Relaxed surfaces of ZnSO4 (I-4)

Miller indices refer to the conventional cell with roughly a = 5.0 Å, c = 7.6 Å. A slab's termination, or an adsorbate's site, needn't be the most stable one. Unless it was free, the lattice is the bulk crystal's, which may come from another functional.

A (100) slab (20 O, 5 S and 5 Zn atoms), relaxed in r2SCAN:
30
Lattice="4.9015 0 0 0 7.4644 0 0 0 25.7051" pbc="T T F"
O 3.94 6.468 7.13
O 0.684 4.66 7.233
S 4.678 5.598 7.978
Zn 2.066 4.217 8.435
O 3.79 4.743 8.859
O 0.704 6.281 8.964
O 1.668 2.619 9.427
O 3.452 1.028 9.68
S 2.45 1.827 10.408
Zn 0.022 7.43 10.371
O 1.502 0.961 11.143
O 3.152 2.702 11.372
O 4.172 6.428 11.871
O 0.979 4.762 12.12
Zn 2.451 3.733 12.853
S 0 5.6 12.853
O 3.922 4.762 13.585
O 0.73 6.428 13.834
O 1.749 2.702 14.333
O 3.399 0.961 14.562
S 2.451 1.827 15.297
Zn 4.88 7.43 15.334
O 1.449 1.028 16.025
O 3.233 2.619 16.278
O 4.197 6.281 16.741
O 1.111 4.743 16.846
Zn 2.836 4.217 17.27
S 0.224 5.598 17.728
O 4.218 4.66 18.472
O 0.961 6.468 18.576

A (112) slab (20 O, 5 S and 5 Zn atoms), relaxed in r2SCAN with the first 12 atoms held:
30
Lattice="5.0933 0 0 0 6.9317 0 0 0 26.2483" pbc="T T F"
O 2.333 1.911 11.659
O 4.792 6.409 12.049
O 4.551 3.989 12.31
O 1.621 5.021 12.426
Zn 2.735 3.466 12.746
S 0.188 5.199 12.746
O 5.068 5.377 14.199
O 2.434 2.943 14.589
O 2.192 0.523 14.85
O 4.356 1.555 14.966
Zn 0.376 0 15.286
S 2.923 1.733 15.286
O 4.645 6.554 7.031
O 4.346 4.103 7.119
O 1.424 5.101 7.436
S 5.061 5.33 7.631
Zn 2.734 3.906 8.067
O 4.741 5.304 9.125
O 2.052 2.851 9.465
O 1.863 0.453 9.818
O 4.012 1.536 9.923
S 2.575 1.679 10.22
Zn 0.008 6.871 10.175
O 2.709 1.957 16.738
O 5.067 6.432 17.09
Zn 3.114 3.742 17.334
O 4.971 4.004 17.286
O 1.96 5.171 17.519
S 0.493 5.268 17.866
O 0.248 5.395 19.26

A (301) slab (28 O, 7 S and 7 Zn atoms), relaxed in r2SCAN with the first 17 atoms held:
42
Lattice="4.9015 0 0 -2.4507 11.4617 0 0 0 25.5434" pbc="T T F"
O -1.721 9.718 10.593
Zn 2.451 3.122 10.654
S 0 4.945 11.053
O 3.92 3.976 11.588
O 3.432 0.118 11.758
O 1.721 1.798 11.868
O 0.73 5.548 12.189
Zn 2.451 10.414 12.25
S 2.451 0.775 12.649
O -0.981 11.267 13.184
O -1.47 7.41 13.354
O 1.721 9.09 13.465
O 3.18 1.378 13.785
Zn 0 6.244 13.846
S 2.451 8.067 14.245
O 1.47 7.098 14.78
O 0.981 3.24 14.95
O 2.956 1.07 6.967
O 1.399 2.958 7.249
S 2.098 1.894 7.879
Zn 4.314 0.626 8.262
O -1.473 8.578 8.522
O 1.198 0.938 8.623
O 1.628 10.196 8.733
O 3.102 2.319 8.959
S 2.426 9.19 9.44
Zn -0.23 7.597 9.604
O 1.528 8.114 9.933
O 0.967 4.305 10.13
O -0.779 5.955 10.253
O -0.803 4.817 14.808
O -1.701 8.675 15.352
Zn 2.448 2.209 15.563
S -0.005 3.997 15.802
O 1.016 10.397 16.301
O 3.95 3.002 16.383
O 1.786 0.625 16.512
O 0.631 4.789 16.802
Zn 2.75 9.969 16.763
S 0.213 11.181 17.332
O -0.74 10.194 17.953
O 3.512 0.351 18.283

A (001) slab (32 O, 8 S and 8 Zn atoms), relaxed in r2SCAN:
48
Lattice="6.9317 0 0 0 6.9317 0 0 0 28.8688" pbc="T T F"
O 1.688 0.538 8.21
O 1.938 3.02 8.215
O 4.994 3.911 8.215
O 5.244 6.393 8.21
Zn 0 0 8.994
S 1.878 1.821 8.972
S 5.054 5.11 8.972
O 0.552 1.796 9.833
O 6.38 5.135 9.833
O 3.014 1.659 9.908
O 3.917 5.273 9.908
Zn 0 3.466 10.686
Zn 3.466 0 10.794
O 5.101 0.536 11.722
O 1.831 6.396 11.722
O 5.411 2.962 11.792
O 1.521 3.97 11.792
S 5.235 1.733 12.589
S 1.697 5.198 12.589
O 3.996 1.872 13.389
O 2.936 5.06 13.389
O 6.421 1.553 13.453
O 0.511 5.379 13.453
Zn 3.466 3.466 14.367
Zn 0 0 14.502
O 1.913 2.955 15.416
O 5.018 3.977 15.416
O 1.594 0.53 15.48
O 5.338 6.401 15.48
S 1.733 1.769 16.279
S 5.199 5.162 16.279
O 2.93 1.635 17.147
O 0.504 1.945 17.077
O 6.428 4.987 17.077
O 4.002 5.296 17.147
Zn 3.466 0 18.075
Zn 0 3.466 18.183
O 5.125 0.451 18.961
O 5.262 2.914 19.036
O 1.67 4.018 19.036
O 1.807 6.48 18.961
S 5.287 1.588 19.897
Zn 3.466 3.466 19.875
S 1.644 5.343 19.897
O 6.486 1.528 20.654
O 4.004 1.778 20.659
O 2.927 5.154 20.659
O 0.445 5.404 20.654
